Relaxed structures: BaAu2O2

In BaAu2O2, a fraction x of the Ba atoms was replaced by Sr. Every composition used one cell of 10 atoms with 2 of these sites, and the atoms and the lattice relaxed.

BaAu2O2 (I41/amd), relaxed in LDA (GPAW):
{"group": "I4_1/amd", "origin": 2, "cell": {"a": 5.846, "c": 10.6}, "sites": [["Au", "8c", 0, 0, 0], ["Ba", "4b", 0, 0.25, 0.375], ["O", "8e", 0, 0.25, 0.1328]]}

BaAu2O2 (I41/amd), relaxed in SCAN+rVV10 (VASP):
{"group": "I4_1/amd", "origin": 2, "cell": {"a": 5.966, "c": 10.552}, "sites": [["Au", "8c", 0, 0, 0], ["Ba", "4b", 0, 0.25, 0.375], ["O", "8e", 0, 0.25, 0.1281]]}

BaSrAu4O4 (I-4m2), unstable to distortion according to a learned potential, relaxed in PBEsol (our DFT code):
{"group": "I-4m2", "cell": {"a": 5.87, "c": 10.355}, "sites": [["Au", "8i", 0, 0.2509, 0.1192], ["Ba", "2b", 0, 0, 0.5], ["O", "4e", 0, 0, 0.2526], ["O", "4f", 0, 0.5, 0.5169], ["Sr", "2d", 0, 0.5, 0.75]]}

BaSrAu4O4 (I-4m2), unstable to distortion according to a learned potential, relaxed in LDA (GPAW):
{"group": "I-4m2", "cell": {"a": 5.775, "c": 10.418}, "sites": [["Au", "8i", 0, 0.2511, 0.1188], ["Ba", "2b", 0, 0, 0.5], ["O", "4e", 0, 0, 0.2548], ["O", "4f", 0, 0.5, 0.5204], ["Sr", "2d", 0, 0.5, 0.75]]}

BaSrAu4O4 (I-4m2), unstable to distortion according to a learned potential, relaxed in SCAN+rVV10 (VASP):
{"group": "I-4m2", "cell": {"a": 5.892, "c": 10.395}, "sites": [["Au", "8i", 0, 0.2508, 0.1195], ["Ba", "2b", 0, 0, 0.5], ["O", "4e", 0, 0, 0.2507], ["O", "4f", 0, 0.5, 0.5143], ["Sr", "2d", 0, 0.5, 0.75]]}

BaSrAu4O4 (I-4m2), unstable to distortion according to a learned potential, relaxed in r2SCAN+D3(BJ)-ATM (our DFT code):
{"group": "I-4m2", "cell": {"a": 5.89, "c": 10.451}, "sites": [["Au", "8i", 0, 0.2511, 0.1195], ["Ba", "2b", 0, 0, 0.5], ["O", "4e", 0, 0, 0.2524], ["O", "4f", 0, 0.5, 0.5166], ["Sr", "2d", 0, 0.5, 0.75]]}

SrAu2O2 (I41/amd), unstable to distortion according to a learned potential, relaxed in r2SCAN (our DFT code):
{"group": "I4_1/amd", "origin": 2, "cell": {"a": 5.83, "c": 10.31}, "sites": [["Au", "8c", 0, 0, 0], ["O", "8e", 0, 0.25, 0.1386], ["Sr", "4b", 0, 0.25, 0.375]]}

SrAu2O2 (I41/amd), unstable to distortion according to a learned potential, relaxed in r2SCAN+D3(BJ)-ATM (our DFT code):
{"group": "I4_1/amd", "origin": 2, "cell": {"a": 5.785, "c": 10.324}, "sites": [["Au", "8c", 0, 0, 0], ["O", "8e", 0, 0.25, 0.1394], ["Sr", "4b", 0, 0.25, 0.375]]}
